Relaxed point defects in Rh2Sc3Pt7 (P4/mmm)

Each is one defect in a periodic cell, named by the atoms that it adds and removes. Nearby atoms may have rearranged, and its site needn't be the most stable one. Unless it was free, the lattice is the bulk crystal's, which may come from another functional.

One interstitial B atom (BPt35Rh10Sc15), relaxed in r2SCAN with the lattice free:
61
Lattice="7.9501 -3.9751 0 3.9751 7.9501 0 0 0 11.8961" pbc="T T T"
Pt 5.96 -1.996 1.948
Sc 4.003 -0.018 1.938
Sc 7.926 0.02 1.938
Pt 5.969 1.999 1.948
Pt 9.93 1.993 1.948
Sc 3.996 4.002 1.938
Sc 7.952 3.976 1.914
Sc 11.908 3.95 1.938
Pt 5.974 5.96 1.948
Pt 1.989 1.989 2.05
Pt 3.981 -1.991 3.939
Pt 5.965 0.001 3.948
Pt 7.948 1.994 3.939
Pt 5.969 3.98 3.939
Pt 9.935 3.972 3.939
Pt 3.977 5.964 3.948
Pt 7.939 -1.988 3.953
Pt 1.991 -0.011 3.953
Pt 9.938 0.014 3.953
Pt 3.99 1.99 3.953
Sc 7.949 -3.975 5.944
Pt 5.96 -1.99 5.944
Sc 3.978 -0.002 5.944
Sc 7.951 0.004 5.944
Pt 1.989 1.989 5.944
Pt 5.969 1.993 5.944
Pt 9.936 1.993 5.944
Sc 3.98 3.977 5.944
Sc 7.952 3.976 5.944
Pt 5.968 5.959 5.944
Pt 3.981 -1.991 7.95
Pt 7.939 -1.988 7.936
Pt 1.991 -0.011 7.936
Pt 5.965 0.001 7.941
Pt 9.938 0.014 7.936
Pt 3.99 1.99 7.936
Pt 7.948 1.994 7.95
Pt 5.969 3.98 7.95
Pt 9.935 3.972 7.95
Pt 3.977 5.964 7.941
Pt 1.989 1.989 9.838
Pt 5.96 -1.996 9.941
Pt 5.969 1.999 9.941
Pt 9.93 1.993 9.941
Pt 5.974 5.96 9.941
Sc 4.003 -0.018 9.951
Sc 7.926 0.02 9.951
Sc 3.996 4.002 9.951
Sc 7.952 3.976 9.975
Sc 11.908 3.95 9.951
Rh 3.999 -1.993 11.892
Rh 7.866 -1.992 11.892
Rh 1.995 -0.085 11.892
Rh 5.965 0.001 11.892
Rh 9.934 0.087 11.892
B 1.989 1.989 11.892
Rh 4.063 1.994 11.892
Rh 7.93 1.996 11.892
Rh 5.972 3.999 11.892
Rh 9.932 3.954 11.892
Rh 3.977 5.964 11.892
